Relaxed crystal structures

BaCu2SnS4 (P3121), relaxed in HSE06:
{"group": "P3_121", "cell": {"a": 6.402, "c": 15.845}, "sites": [["Ba", "3a", 0.5684, 0, "1/3"], ["Sn", "3b", 0.7087, 0, "5/6"], ["Cu", "6c", 0.6424, 0.0694, 0.0885], ["S", "6c", 0.6546, 0.7645, 0.1663], ["S", "6c", 0.947, 0.4535, 0.0479]]}

BaCu2TiS4 (P3121), relaxed in HSE06:
{"group": "P3_121", "cell": {"a": 6.275, "c": 15.663}, "sites": [["Ba", "3a", 0.5659, 0, "1/3"], ["Ti", "3b", 0.7088, 0, "5/6"], ["Cu", "6c", 0.6352, 0.0683, 0.0885], ["S", "6c", 0.6738, 0.7706, 0.1664], ["S", "6c", 0.9513, 0.4679, 0.052]]}

PbCu2SiS4 (P3121), relaxed in HSE06:
{"group": "P3_121", "cell": {"a": 6.099, "c": 15.211}, "sites": [["Pb", "3a", 0.5151, 0, "1/3"], ["Si", "3b", 0.7273, 0, "5/6"], ["Cu", "6c", 0.6647, 0.0943, 0.0907], ["S", "6c", 0.675, 0.7717, 0.1689], ["S", "6c", 0.9717, 0.5017, 0.0558]]}

KCu2AsS4 (P3121), relaxed in HSE06:
{"group": "P3_121", "cell": {"a": 6.194, "c": 15.49}, "sites": [["K", "3a", 0.5585, 0, "1/3"], ["As", "3b", 0.7159, 0, "5/6"], ["Cu", "6c", 0.6542, 0.0777, 0.0893], ["S", "6c", 0.6738, 0.7654, 0.1729], ["S", "6c", 0.9654, 0.4835, 0.0552]]}

SrCu2TiS4 (P3121), relaxed in HSE06:
{"group": "P3_121", "cell": {"a": 6.184, "c": 15.472}, "sites": [["Sr", "3a", 0.5435, 0, "1/3"], ["Ti", "3b", 0.7145, 0, "5/6"], ["Cu", "6c", 0.6438, 0.0852, 0.0895], ["S", "6c", 0.6706, 0.779, 0.1666], ["S", "6c", 0.9665, 0.4767, 0.0511]]}

SrCu2GeS4 (P3121), relaxed in HSE06:
{"group": "P3_121", "cell": {"a": 6.167, "c": 15.304}, "sites": [["Sr", "3a", 0.5516, 0, "1/3"], ["Ge", "3b", 0.7162, 0, "5/6"], ["Cu", "6c", 0.6585, 0.0777, 0.089], ["S", "6c", 0.6668, 0.7655, 0.1697], ["S", "6c", 0.965, 0.4791, 0.0527]]}

CaCu2SnS4 (P3121), relaxed in HSE06:
{"group": "P3_121", "cell": {"a": 6.261, "c": 15.368}, "sites": [["Ca", "3a", 0.5691, 0, "1/3"], ["Sn", "3b", 0.6757, 0, "5/6"], ["Cu", "6c", 0.64, 0.059, 0.0859], ["S", "6c", 0.6448, 0.7263, 0.1515], ["S", "6c", 0.982, 0.4233, 0.0463]]}

BaCu2SnS4 (Ama2), relaxed in HSE06:
{"group": "Ama2", "cell": {"a": 10.642, "b": 10.965, "c": 6.491}, "sites": [["Ba", "4a", 0, 0, 0], ["Sn", "4b", 0.25, 0.3538, 0.9217], ["Cu", "8c", 0.124, 0.7112, 0.9236], ["S", "4b", 0.25, 0.0574, 0.2775], ["S", "4b", 0.25, 0.8784, 0.7872], ["S", "8c", 0.0728, 0.753, 0.2667]]}

PbCu2SiS4 (Ama2), relaxed in HSE06:
{"group": "Ama2", "cell": {"a": 10.223, "b": 10.314, "c": 6.184}, "sites": [["Pb", "4a", 0, 0, 0], ["Si", "4b", 0.25, 0.3572, 0.9066], ["Cu", "8c", 0.1233, 0.712, 0.9136], ["S", "4b", 0.25, 0.0444, 0.2578], ["S", "4b", 0.25, 0.884, 0.7455], ["S", "8c", 0.0854, 0.7566, 0.275]]}

PbCu2TiS4 (P3121), relaxed in HSE06:
{"group": "P3_121", "cell": {"a": 6.249, "c": 15.471}, "sites": [["Pb", "3a", 0.486, 0, "1/3"], ["Ti", "3b", 0.7411, 0, "5/6"], ["Cu", "6c", 0.6455, 0.1207, 0.092], ["S", "6c", 0.6688, 0.7972, 0.1633], ["S", "6c", 0.9609, 0.5055, 0.0501]]}

PbCu2GeS4 (P3121), relaxed in HSE06:
{"group": "P3_121", "cell": {"a": 6.169, "c": 15.374}, "sites": [["Pb", "3a", 0.5193, 0, "1/3"], ["Ge", "3b", 0.7262, 0, "5/6"], ["Cu", "6c", 0.6599, 0.096, 0.0908], ["S", "6c", 0.664, 0.7712, 0.1661], ["S", "6c", 0.9671, 0.4912, 0.0526]]}

PbCu2SiS4 (I-42m), relaxed in HSE06:
{"group": "I-42m", "cell": {"a": 6.164, "c": 8.474}, "sites": [["Pb", "2a", 0, 0, 0], ["Cu", "4d", 0, 0.5, 0.25], ["Si", "2b", 0, 0, 0.5], ["S", "8i", 0.1963, 0.1963, 0.3512]]}

PbCu2SiS4 (Pmn21), relaxed in HSE06:
{"group": "Pmn2_1", "cell": {"a": 8.497, "b": 6.308, "c": 6.246}, "sites": [["Cu", "4b", 0.249, 0.1861, 0], ["Pb", "2a", 0, 0.3202, 0.4866], ["Si", "2a", 0, 0.697, 0.0043], ["S", "2a", 0, 0.3618, 0.9486], ["S", "2a", 0, 0.7452, 0.3447], ["S", "4b", 0.3012, 0.1555, 0.3655]]}
